Relaxed point defects in Cd2ZnTe3 (Cc)

Each is one defect in a periodic cell, named by the atoms that it adds and removes. Nearby atoms may have rearranged, and its site needn't be the most stable one. Unless it was free, the lattice is the bulk crystal's, which may come from another functional.

Bi in place of one Te atom (BiCd32Te47Zn16, charge -1), relaxed in r2SCAN+rVV10:
96
Lattice="5.1173 0 -14.6745 -15.5812 0 -0.0186 -7.7906 13.5416 -0.0093" pbc="T T T"
Cd -10.45 1.14 -14.689
Cd -2.678 1.151 -14.672
Cd -6.557 3.326 -14.671
Cd -14.355 7.911 -14.686
Cd -6.567 7.913 -14.674
Cd -10.447 10.108 -14.677
Cd -2.659 10.089 -14.668
Te -10.475 5.767 -12.075
Te -14.375 12.527 -12.052
Te -2.683 5.756 -12.04
Te -6.578 12.532 -12.044
Te -10.332 1.136 -11.892
Te -2.553 1.139 -11.863
Te -6.614 3.246 -11.864
Te 1.188 3.237 -11.897
Te -14.235 7.902 -11.876
Te -6.448 7.904 -11.865
Te -10.498 10.022 -11.873
Te -2.715 10.017 -11.863
Zn -7.853 1.07 -11.007
Zn -0.05 1.086 -11.016
Cd -11.718 3.448 -10.968
Cd -3.94 3.443 -11.012
Cd -7.874 5.622 -10.984
Cd -0.047 5.596 -10.999
Zn -11.731 7.837 -11.031
Zn -3.949 7.843 -11.029
Cd -15.62 10.208 -11.024
Cd -7.822 10.216 -11.012
Cd -11.749 12.395 -11.015
Cd -3.944 12.414 -10.988
Te -7.836 1.004 -8.364
Te -0.077 0.986 -8.367
Te -11.762 7.817 -8.38
Te -3.961 7.787 -8.378
Te -3.971 3.527 -8.201
Bi -11.786 3.561 -8.201
Te -7.684 5.624 -8.181
Te -15.532 5.657 -8.207
Te -15.676 10.301 -8.214
Te -7.888 10.283 -8.201
Te -19.414 12.383 -8.2
Te -11.614 12.41 -8.204
Cd -12.991 1.202 -7.378
Cd -9.154 3.322 -7.364
Cd -1.286 3.322 -7.361
Zn -13.017 5.701 -7.358
Zn -5.198 5.702 -7.36
Cd -16.925 7.927 -7.361
Cd -9.129 7.889 -7.36
Cd -13.003 10.113 -7.362
Cd -5.212 10.092 -7.35
Zn -16.916 12.474 -7.377
Zn -9.122 12.46 -7.367
Cd -5.22 1.151 -7.343
Te -13.054 5.788 -4.688
Te -5.233 5.758 -4.7
Te -16.937 12.535 -4.713
Te -9.14 12.523 -4.706
Te -12.903 1.113 -4.526
Te -5.103 1.141 -4.524
Te -9.142 3.239 -4.524
Te -1.36 3.243 -4.539
Te -16.792 7.919 -4.539
Te -9.007 7.898 -4.533
Te -13.061 10.028 -4.545
Te -5.273 10.007 -4.534
Zn -10.409 1.088 -3.689
Zn -2.606 1.076 -3.69
Cd -14.258 3.435 -3.701
Cd -6.49 3.445 -3.669
Cd -10.42 5.6 -3.688
Cd -2.602 5.621 -3.673
Zn -6.509 7.84 -3.69
Zn -14.297 7.862 -3.68
Cd -18.183 10.219 -3.691
Cd -10.387 10.205 -3.685
Cd -14.311 12.4 -3.685
Cd -6.511 12.389 -3.663
Te -10.424 1.011 -1.028
Te -2.62 1.008 -1.036
Te -14.313 7.805 -1.035
Te -6.523 7.779 -1.031
Te -14.34 3.529 -0.884
Te -6.549 3.524 -0.863
Te -18.066 5.63 -0.878
Te -10.285 5.627 -0.863
Te -18.235 10.293 -0.878
Te -10.445 10.292 -0.871
Te -21.967 12.381 -0.871
Te -14.177 12.408 -0.869
Cd -3.879 3.322 -0.013
Zn -15.565 5.708 -0.031
Zn -7.788 5.692 -0.019
Zn -19.472 12.464 -0.029
Zn -11.679 12.467 -0.023

Bi in place of one Te atom (BiCd32Te47Zn16, atomic moments summing to 0.7 μB), relaxed in r2SCAN+rVV10:
96
Lattice="5.1173 0 -14.6745 -15.5812 0 -0.0186 -7.7906 13.5416 -0.0093" pbc="T T T"
Cd -6.553 3.332 -14.68
Cd 1.232 3.326 -14.676
Cd -14.359 7.916 -14.687
Cd -6.569 7.922 -14.683
Zn -10.463 5.664 -14.643
Cd -10.462 10.114 -14.648
Te -14.36 12.517 -12.067
Te -10.518 5.682 -11.99
Te -2.671 5.751 -12.035
Te -6.584 12.526 -12.04
Te -10.291 1.077 -11.919
Te -2.578 1.118 -11.884
Te 1.179 3.237 -11.867
Te -6.6 3.257 -11.871
Te -14.225 7.908 -11.87
Te -6.443 7.899 -11.868
Te -2.692 9.992 -11.905
Te -10.501 9.983 -11.844
Zn -7.797 1.071 -11.032
Zn -0.077 1.077 -11.045
Cd -11.731 3.277 -10.953
Cd -3.925 3.441 -11.016
Cd -7.873 5.624 -11.013
Cd -0.039 5.621 -10.989
Zn -11.736 7.806 -11.008
Zn -3.943 7.838 -11.037
Cd -15.611 10.212 -11.029
Cd -7.816 10.205 -11.022
Cd -11.742 12.368 -11.008
Cd -3.933 12.358 -11.047
Te -7.842 1.014 -8.382
Te -0.159 1.008 -8.392
Te -3.949 7.804 -8.383
Te -11.778 7.751 -8.344
Te -3.991 3.52 -8.205
Te -15.545 5.666 -8.191
Te -7.666 5.671 -8.204
Te -15.676 10.314 -8.22
Te -7.893 10.291 -8.21
Te -19.403 12.387 -8.248
Te -11.644 12.378 -8.195
Bi -11.755 3.593 -8.14
Cd -13.096 1.111 -7.488
Cd -9.062 3.368 -7.388
Zn -5.178 5.709 -7.361
Zn -9.154 12.436 -7.36
Zn -16.91 12.486 -7.377
Cd -5.231 1.145 -7.337
Cd -1.324 3.355 -7.318
Cd -9.14 7.912 -7.347
Cd -16.923 7.957 -7.334
Cd -13.017 10.077 -7.325
Cd -5.222 10.09 -7.348
Zn -13.089 5.704 -7.239
Te -5.223 5.776 -4.706
Te -16.94 12.538 -4.726
Te -9.139 12.535 -4.712
Te -12.867 1.192 -4.64
Te -9.127 3.256 -4.554
Te -13.053 5.804 -4.614
Te -5.108 1.143 -4.525
Te -1.368 3.251 -4.512
Te -16.784 7.924 -4.522
Te -9 7.912 -4.531
Te -13.066 10.026 -4.516
Te -5.266 10.032 -4.543
Zn -10.391 1.103 -3.716
Zn -2.613 1.076 -3.686
Cd -14.272 3.443 -3.674
Cd -6.468 3.466 -3.668
Cd -10.387 5.609 -3.676
Zn -6.502 7.853 -3.693
Cd -18.178 10.224 -3.691
Cd -10.383 10.217 -3.682
Cd -14.316 12.407 -3.679
Cd -6.481 12.449 -3.746
Cd -2.604 5.633 -3.648
Zn -14.312 7.881 -3.607
Te -10.445 1.019 -1.062
Te -2.641 1.01 -1.031
Te -14.339 7.782 -0.963
Te -6.521 7.786 -1.038
Te -14.341 3.516 -0.865
Te -6.558 3.526 -0.86
Te -18.068 5.628 -0.854
Te -10.283 5.634 -0.858
Te -18.237 10.295 -0.877
Te -10.447 10.299 -0.87
Te -21.956 12.409 -0.942
Te -14.189 12.397 -0.861
Cd -15.585 1.127 -0.047
Cd -7.82 1.148 -0.028
Zn -7.786 5.701 -0.017
Cd -7.759 10.119 -0.044
Zn -19.476 12.465 -0.045
Zn -11.688 12.465 -0.023

Sn in place of one Te atom (Cd16SnTe23Zn8, charge +2), relaxed in r2SCAN+rVV10:
48
Lattice="-6.454 6.7708 7.3326 -6.454 -6.7708 7.3326 9.1272 6.7708 7.3512" pbc="T T T"
Te 0.185 0.969 2.841
Cd -1.342 -1.255 3.717
Sn -2.334 3.697 5.966
Te -5.305 0.877 6.379
Te -5.248 -3.295 6.508
Te -1.146 -1.096 6.504
Te -5.05 5.448 6.537
Te 2.701 5.688 6.454
Cd -2.578 1.193 7.176
Zn -2.457 6.003 7.239
Cd -6.431 -5.682 7.347
Cd -2.596 -3.29 7.413
Zn 5.196 5.677 7.37
Cd 1.885 3.264 7.475
Te -2.508 5.695 9.885
Te -6.403 -0.862 10.015
Te -2.388 1.177 10.04
Te 5.194 5.739 10.019
Te -2.584 -3.529 10.186
Te 1.259 3.243 10.157
Te -6.418 3.252 10.177
Te 1.498 7.932 10.208
Cd -7.422 -3.341 10.373
Zn -3.736 7.795 10.94
Cd -3.729 -1.101 10.956
Zn 0.047 1.047 11.003
Zn -7.767 1.177 11.031
Cd 3.934 3.441 11.048
Cd 0.085 5.655 11.021
Cd -3.739 3.414 11.057
Zn 3.954 7.766 11.12
Te -3.839 7.671 13.606
Te 0.052 0.959 13.692
Te -7.714 1.267 13.653
Te -3.821 3.503 13.888
Te 0.123 5.575 13.86
Te -0.046 10.278 13.85
Cd -5.123 1.171 14.749
Cd -1.163 3.272 14.74
Zn -5.12 5.647 14.719
Zn 2.587 5.598 14.716
Cd -1.222 7.878 14.701
Cd 2.576 9.944 14.737
Te -5.123 5.737 17.359
Te -1.106 7.931 17.52
Te -1.122 3.247 17.828
Cd -6.368 3.432 18.38
Cd -2.52 5.7 18.392

Sn in place of one Te atom (Cd16SnTe23Zn8, charge +4), relaxed in r2SCAN+rVV10:
48
Lattice="-6.454 6.7708 7.3326 -6.454 -6.7708 7.3326 9.1272 6.7708 7.3512" pbc="T T T"
Te 0.149 1.212 2.767
Cd -1.377 -1.234 3.714
Cd -1.721 2.9 4.027
Te -5.182 1.126 6.312
Te -5.138 -3.321 6.442
Te -1.112 -0.985 6.474
Te -5.093 5.589 6.52
Te -1.282 3.62 6.601
Te 2.673 5.665 6.665
Cd -2.563 1.225 7.359
Cd 1.386 3.291 7.415
Zn -2.648 5.734 7.372
Zn 5.183 5.769 7.43
Sn -5.434 -2.778 9.381
Te -2.632 5.773 9.999
Te -2.628 -3.535 10.104
Te -2.476 1.274 10.148
Te -6.49 3.281 10.114
Te 5.181 5.891 10.065
Te 1.263 3.331 10.213
Te 1.354 7.935 10.173
Cd 3.981 3.461 10.701
Zn 0.024 1.173 11.003
Cd -0.034 5.669 11.041
Zn 3.834 7.967 11.006
Cd -3.87 3.52 11.106
Zn -3.808 7.786 11.122
Zn -8.034 1.609 11.275
Cd -3.08 -1.068 11.379
Te -0.04 1.024 13.638
Te -7.73 0.987 13.731
Te -3.816 7.814 13.712
Te -0.097 10.391 13.812
Te -3.882 3.602 13.867
Te 0.146 5.641 13.865
Zn 2.675 5.709 13.883
Cd 2.562 1.045 14.555
Cd -1.214 3.321 14.637
Cd -8.778 3.426 14.574
Cd -5.089 1.266 14.699
Zn -5.084 5.751 14.691
Cd -1.166 7.977 14.653
Cd 2.53 10.119 14.658
Te -5.178 5.882 17.317
Te -1.401 3.337 17.434
Te -1.126 7.861 17.481
Cd -6.163 3.546 18.396
Cd -2.604 5.672 18.428

Sn in place of one Te atom (Cd16SnTe23Zn8, charge +3, atomic moments summing to 0.5 μB), loosely relaxed in r2SCAN+rVV10:
48
Lattice="-6.454 6.7708 7.3326 -6.454 -6.7708 7.3326 9.1272 6.7708 7.3512" pbc="T T T"
Te 0.197 0.949 2.818
Cd -1.358 -1.244 3.705
Sn -2.645 3.689 5.856
Te -5.315 0.94 6.326
Te 2.731 5.695 6.436
Te -5.182 -3.263 6.481
Te -1.135 -1.087 6.489
Te -5.065 5.45 6.492
Cd -6.442 -5.583 7.351
Cd -2.526 -3.347 7.38
Zn -6.472 -1.168 7.378
Cd -2.697 1.038 7.355
Zn 5.204 5.676 7.366
Cd 1.929 3.284 7.473
Zn -2.671 6.137 7.468
Te -6.388 -0.89 10.015
Te -2.513 5.688 10.007
Te 5.198 5.74 10.002
Te -2.382 1.203 10.123
Te 1.26 3.252 10.142
Te -2.573 -3.534 10.158
Te -6.449 3.232 10.224
Te 1.486 7.947 10.19
Cd -7.433 -3.373 10.325
Cd -3.721 -1.128 10.953
Zn -7.787 1.12 11.012
Zn 0.096 1.055 10.999
Cd 3.923 3.455 11.026
Cd 0.137 5.663 11.031
Zn -3.743 7.829 10.965
Zn 3.944 7.767 11.043
Cd -3.793 3.417 11.1
Te -7.717 1.127 13.643
Te -3.827 7.685 13.611
Te 0.078 0.943 13.677
Te -0.035 10.292 13.839
Te -3.838 3.506 13.911
Te 0.188 5.614 13.861
Cd -1.141 3.295 14.587
Cd -5.116 1.149 14.74
Zn -5.113 5.67 14.715
Cd -1.208 7.891 14.684
Cd 2.542 9.957 14.806
Te -5.142 5.73 17.346
Te -1.11 7.952 17.5
Te -1.149 3.243 17.741
Cd -2.525 5.717 18.292
Cd -6.375 3.434 18.379

Sn in place of one Te atom (Cd32SnTe47Zn16, charge -2), relaxed in r2SCAN+rVV10:
96
Lattice="5.1173 0 -14.6745 -15.5812 0 -0.0186 -7.7906 13.5416 -0.0093" pbc="T T T"
Cd -2.68 1.145 -14.67
Cd -14.344 7.871 -14.667
Cd -10.433 10.054 -14.653
Cd -2.663 10.092 -14.67
Cd -10.448 1.181 -14.638
Cd -6.594 3.325 -14.632
Cd 1.254 3.366 -14.644
Zn -10.439 5.7 -14.589
Cd -6.614 7.907 -14.624
Sn -10.51 5.81 -12.085
Te -2.678 5.761 -12.032
Te -14.382 12.539 -12.049
Te -6.596 12.511 -12.036
Te -2.554 1.153 -11.863
Te -14.26 7.945 -11.863
Te -2.724 10.015 -11.866
Te -10.53 10.05 -11.855
Te -10.359 1.121 -11.838
Te 1.179 3.202 -11.844
Te -6.591 3.253 -11.837
Te -6.423 7.881 -11.827
Cd -11.654 3.609 -11.102
Cd -8.05 5.617 -11.056
Zn -11.705 7.747 -11.052
Zn -7.858 1.093 -11.038
Zn -0.063 1.067 -11.032
Cd -3.934 3.444 -11.019
Cd -0.021 5.611 -11.044
Zn -3.945 7.853 -11.024
Cd -15.639 10.223 -11.048
Cd -7.85 10.167 -11.046
Cd -11.747 12.414 -11.039
Cd -3.959 12.391 -11.021
Te -7.886 1.029 -8.363
Te -0.085 0.997 -8.364
Te -11.796 7.806 -8.353
Te -3.967 7.778 -8.36
Te -11.821 3.491 -8.221
Te -3.995 3.526 -8.197
Te -15.511 5.629 -8.223
Te -7.707 5.627 -8.199
Te -15.688 10.308 -8.218
Te -7.909 10.276 -8.209
Te -19.426 12.384 -8.208
Te -11.634 12.42 -8.206
Cd -1.318 3.329 -7.354
Cd -9.159 3.367 -7.364
Zn -12.995 5.68 -7.369
Cd -16.914 7.914 -7.362
Cd -9.165 7.878 -7.361
Zn -16.923 12.472 -7.369
Zn -9.131 12.454 -7.361
Cd -13.034 1.14 -7.344
Cd -5.255 1.154 -7.339
Zn -5.249 5.691 -7.35
Cd -13.013 10.11 -7.344
Cd -5.239 10.087 -7.346
Te -13.049 5.763 -4.711
Te -5.266 5.758 -4.701
Te -16.945 12.528 -4.705
Te -9.153 12.526 -4.698
Te -12.903 1.102 -4.534
Te -5.115 1.148 -4.518
Te -9.186 3.244 -4.536
Te -1.374 3.244 -4.544
Te -16.792 7.908 -4.548
Te -9.018 7.905 -4.529
Te -5.277 10.01 -4.528
Te -13.061 10.056 -4.541
Zn -10.414 1.076 -3.666
Zn -2.611 1.082 -3.664
Cd -14.272 3.422 -3.693
Cd -6.515 3.448 -3.666
Cd -10.431 5.622 -3.653
Cd -2.649 5.621 -3.674
Zn -6.521 7.842 -3.676
Zn -14.28 7.875 -3.697
Cd -18.182 10.2 -3.672
Cd -10.396 10.205 -3.66
Cd -14.32 12.409 -3.655
Cd -6.529 12.383 -3.646
Te -14.313 7.781 -1.084
Te -10.431 1.014 -1.021
Te -2.626 1.023 -1.013
Te -6.525 7.78 -1.025
Te -14.341 3.522 -0.914
Te -6.55 3.522 -0.858
Te -18.058 5.625 -0.917
Te -18.236 10.278 -0.866
Te -10.455 10.283 -0.857
Te -21.98 12.401 -0.861
Te -14.185 12.395 -0.852
Te -10.3 5.626 -0.845
Zn -7.798 5.693 -0.014
Zn -19.474 12.454 -0.027
Zn -11.679 12.469 -0.018

Sn in place of one Te atom (Cd32SnTe47Zn16, atomic moments summing to 1.1 μB), relaxed in r2SCAN+rVV10:
96
Lattice="5.1173 0 -14.6745 -15.5812 0 -0.0186 -7.7906 13.5416 -0.0093" pbc="T T T"
Cd -6.57 3.345 -14.668
Cd -6.596 7.904 -14.656
Cd 1.26 3.329 -14.648
Sn -10.496 5.83 -12.167
Te -14.347 12.505 -12.058
Te -6.573 12.512 -12.052
Te -2.663 5.757 -12.041
Te -10.292 1.127 -11.879
Te -2.5 1.148 -11.881
Te -6.579 3.247 -11.858
Te -14.265 7.907 -11.919
Te -10.465 10.017 -11.921
Te -2.751 10.006 -11.874
Te 1.305 3.244 -11.839
Te -6.502 7.798 -11.842
Zn -11.799 7.929 -11.058
Cd -15.655 10.21 -11.054
Zn -7.79 1.068 -11.035
Zn -0.001 1.08 -11.028
Cd -3.905 3.44 -11.015
Cd -11.56 3.477 -10.953
Cd -0.029 5.587 -11.022
Zn -3.985 7.816 -11.035
Cd -7.783 10.167 -11.034
Cd -11.707 12.405 -11.047
Cd -3.95 12.41 -11.01
Cd -8.033 5.503 -10.922
Te -7.856 1.01 -8.376
Te -0.055 1.004 -8.372
Te -11.75 7.772 -8.413
Te -3.964 7.778 -8.38
Te -11.765 3.516 -8.161
Te -3.963 3.509 -8.206
Te -15.505 5.628 -8.225
Te -15.67 10.297 -8.243
Te -7.885 10.294 -8.224
Te -19.406 12.393 -8.215
Te -11.602 12.404 -8.235
Te -7.692 5.609 -8.142
Zn -13.017 5.693 -7.37
Zn -5.189 5.675 -7.357
Cd -16.912 7.919 -7.382
Cd -9.121 7.91 -7.369
Cd -12.993 10.104 -7.397
Zn -16.909 12.465 -7.374
Zn -9.118 12.465 -7.364
Cd -13.019 1.134 -7.336
Cd -5.226 1.141 -7.348
Cd -9.091 3.316 -7.3
Cd -1.29 3.319 -7.337
Cd -5.218 10.088 -7.348
Te -13.028 5.763 -4.72
Te -5.262 5.762 -4.715
Te -16.934 12.532 -4.72
Te -9.138 12.529 -4.707
Te -16.785 7.919 -4.573
Te -13.045 10.037 -4.588
Te -12.9 1.146 -4.521
Te -5.1 1.145 -4.534
Te -9.154 3.244 -4.497
Te -1.353 3.243 -4.53
Te -9.003 7.918 -4.55
Te -5.271 10.023 -4.539
Zn -14.279 7.87 -3.752
Zn -10.403 1.074 -3.685
Zn -2.608 1.079 -3.686
Cd -6.472 3.445 -3.652
Cd -14.27 3.458 -3.656
Cd -10.401 5.637 -3.674
Cd -2.628 5.627 -3.748
Zn -6.508 7.853 -3.694
Cd -18.18 10.211 -3.704
Cd -10.387 10.212 -3.68
Cd -14.3 12.398 -3.702
Cd -6.512 12.395 -3.664
Te -14.311 7.811 -1.109
Te -10.437 1.026 -1.029
Te -2.623 1.013 -1.029
Te -18.148 5.636 -0.968
Te -6.56 7.803 -1.042
Te -10.287 5.636 -0.862
Te -18.239 10.3 -0.894
Te -10.471 10.282 -0.869
Te -21.971 12.415 -0.869
Te -14.18 12.424 -0.888
Te -6.532 3.536 -0.844
Te -14.369 3.593 -0.843
Zn -15.695 5.804 -0.088
Cd -19.504 7.924 -0.061
Cd -15.557 10.109 -0.067
Cd -15.571 1.179 -0.023
Cd -7.801 1.164 -0.02
Zn -7.791 5.699 -0.021
Cd -7.799 10.12 -0.009
Zn -19.47 12.467 -0.039
Zn -11.683 12.468 -0.034

Sn in place of one Te atom (Cd32SnTe47Zn16, charge -1, atomic moments summing to 0.5 μB), loosely relaxed in r2SCAN+rVV10:
96
Lattice="5.1173 0 -14.6745 -15.5812 0 -0.0186 -7.7906 13.5416 -0.0093" pbc="T T T"
Cd -2.69 1.146 -14.677
Cd -6.578 3.337 -14.678
Zn -10.475 5.652 -14.666
Cd -14.352 7.9 -14.662
Cd -10.436 10.061 -14.66
Cd 1.261 3.352 -14.628
Cd -6.635 7.895 -14.616
Sn -10.543 5.926 -12.149
Te -14.348 12.502 -12.052
Te -2.667 5.789 -12.04
Te -6.603 12.523 -12.044
Te -10.296 1.107 -11.896
Te -2.478 1.199 -11.866
Te -6.546 3.205 -11.871
Te -14.303 7.983 -11.86
Te -2.804 10.023 -11.877
Te -10.528 10.066 -11.853
Te 1.37 3.281 -11.823
Te -6.554 7.763 -11.806
Zn -7.799 1.05 -11.054
Zn 0.028 1.136 -11.034
Cd -11.422 3.51 -10.955
Cd -3.892 3.48 -11.008
Cd -8.134 5.372 -10.978
Cd -0.009 5.617 -11.042
Zn -11.777 7.839 -11.044
Zn -4.034 7.834 -11.039
Cd -15.725 10.248 -11.028
Cd -7.828 10.159 -11.048
Cd -3.996 12.41 -10.994
Cd -11.71 12.481 -11.017
Te -7.887 1.031 -8.378
Te -0.062 1.02 -8.375
Te -11.794 7.836 -8.353
Te -3.98 7.791 -8.377
Te -11.765 3.539 -8.163
Te -3.989 3.531 -8.201
Te -15.516 5.642 -8.233
Te -7.716 5.632 -8.181
Te -15.686 10.323 -8.217
Te -7.904 10.292 -8.223
Te -19.419 12.398 -8.208
Te -11.626 12.443 -8.201
Cd -13.021 1.155 -7.366
Cd -1.31 3.337 -7.355
Zn -13.02 5.727 -7.372
Zn -5.23 5.701 -7.359
Cd -16.925 7.934 -7.382
Cd -9.158 7.903 -7.354
Zn -16.919 12.48 -7.368
Zn -9.123 12.467 -7.368
Cd -5.269 1.17 -7.336
Cd -9.09 3.356 -7.285
Cd -13.011 10.137 -7.338
Cd -5.244 10.093 -7.341
Te -13.048 5.77 -4.722
Te -5.267 5.767 -4.709
Te -16.946 12.535 -4.711
Te -9.149 12.525 -4.705
Te -12.894 1.113 -4.553
Te -16.79 7.905 -4.57
Te -5.116 1.15 -4.521
Te -9.164 3.246 -4.484
Te -1.376 3.248 -4.548
Te -9.008 7.91 -4.531
Te -5.263 10.014 -4.531
Te -13.066 10.061 -4.534
Zn -10.412 1.072 -3.664
Zn -2.613 1.083 -3.688
Cd -14.269 3.423 -3.738
Cd -10.432 5.635 -3.661
Cd -2.644 5.627 -3.697
Zn -14.288 7.881 -3.71
Zn -6.514 7.853 -3.672
Cd -18.163 10.196 -3.685
Cd -10.393 10.206 -3.657
Cd -14.33 12.422 -3.654
Cd -6.524 12.383 -3.668
Cd -6.481 3.456 -3.643
Te -14.335 7.767 -1.082
Te -10.438 1.009 -1.023
Te -2.644 1.02 -1.031
Te -6.524 7.783 -1.025
Te -14.338 3.508 -0.945
Te -18.089 5.632 -0.927
Te -18.226 10.28 -0.878
Te -21.975 12.381 -0.874
Te -6.533 3.52 -0.833
Te -10.295 5.639 -0.847
Te -10.48 10.266 -0.848
Te -14.191 12.395 -0.846
Cd -15.58 1.152 -0.049
Zn -7.792 5.693 -0.021
Cd -7.8 10.085 -0.012
Zn -19.471 12.445 -0.033
Zn -11.682 12.467 -0.029

Sn in place of one Te atom (Cd32SnTe47Zn16, charge +1, atomic moments summing to 0.6 μB), relaxed in r2SCAN+rVV10:
96
Lattice="5.1173 0 -14.6745 -15.5812 0 -0.0186 -7.7906 13.5416 -0.0093" pbc="T T T"
Cd -14.371 7.947 -14.662
Cd 1.233 3.308 -14.644
Sn -10.884 5.84 -12.228
Te -2.69 5.775 -12.05
Te -14.383 12.507 -12.058
Te -6.581 12.556 -12.055
Te -10.341 1.028 -11.892
Te -2.539 1.213 -11.876
Te -6.649 3.191 -11.937
Te -14.156 7.891 -11.861
Te -6.495 7.96 -11.911
Te -2.7 9.985 -11.882
Te -10.498 10.203 -11.896
Te 1.206 3.263 -11.844
Cd -11.627 3.379 -11.138
Zn -7.88 1.009 -11.006
Zn -0.043 1.102 -11.015
Cd -3.959 3.477 -11.022
Cd -0.067 5.637 -11.006
Zn -3.955 7.842 -11.033
Zn -11.583 8.02 -11.034
Cd -15.617 10.184 -11.021
Cd -7.853 10.284 -10.991
Cd -3.989 12.317 -10.981
Cd -11.781 12.54 -10.981
Cd -7.3 5.59 -10.766
Te -7.863 1.008 -8.372
Te -0.09 1.027 -8.37
Te -11.768 7.823 -8.39
Te -3.99 7.776 -8.384
Te -11.793 3.528 -8.297
Te -4.013 3.547 -8.214
Te -15.522 5.64 -8.213
Te -15.695 10.281 -8.219
Te -7.874 10.309 -8.197
Te -19.417 12.397 -8.206
Te -11.629 12.425 -8.186
Te -7.769 5.633 -8.066
Cd -13.037 1.159 -7.382
Cd -1.338 3.344 -7.353
Zn -13.012 5.697 -7.401
Cd -16.95 7.908 -7.353
Zn -16.918 12.46 -7.379
Zn -9.126 12.474 -7.365
Cd -5.239 1.168 -7.319
Cd -9.178 3.272 -7.33
Zn -5.209 5.704 -7.305
Cd -9.181 7.981 -7.319
Cd -13.027 10.12 -7.347
Cd -5.205 10.094 -7.326
Te -13.035 5.763 -4.745
Te -5.228 5.763 -4.668
Te -16.939 12.529 -4.73
Te -9.146 12.541 -4.714
Te -12.888 1.127 -4.57
Te -5.11 1.148 -4.516
Te -9.162 3.244 -4.526
Te -1.385 3.253 -4.538
Te -16.793 7.916 -4.537
Te -9 7.915 -4.514
Te -13.054 10.033 -4.538
Te -5.269 10.014 -4.529
Cd -14.278 3.429 -3.763
Zn -10.403 1.074 -3.698
Zn -2.614 1.078 -3.683
Cd -6.487 3.445 -3.666
Cd -10.418 5.625 -3.695
Cd -2.595 5.63 -3.663
Zn -14.287 7.856 -3.744
Zn -6.502 7.85 -3.686
Cd -18.181 10.22 -3.695
Cd -10.381 10.224 -3.673
Cd -14.323 12.405 -3.689
Cd -6.523 12.396 -3.687
Te -14.312 7.801 -1.064
Te -10.404 0.999 -1.042
Te -2.633 1.017 -1.03
Te -6.512 7.781 -1.028
Te -14.313 3.456 -0.94
Te -6.539 3.536 -0.861
Te -10.266 5.639 -0.881
Te -18.231 10.296 -0.888
Te -10.427 10.302 -0.864
Te -21.953 12.394 -0.897
Te -14.168 12.413 -0.881
Te -18.07 5.634 -0.822
Zn -15.514 5.631 -0.236
Cd -11.64 3.333 -0.087
Cd -11.68 7.918 -0.067
Cd -15.596 1.114 -0.023
Cd -7.78 1.153 -0.011
Zn -7.779 5.699 -0.025
Cd -15.566 10.118 -0.028
Cd -7.753 10.101 -0.015
Zn -19.47 12.464 -0.038
Zn -11.681 12.465 -0.03
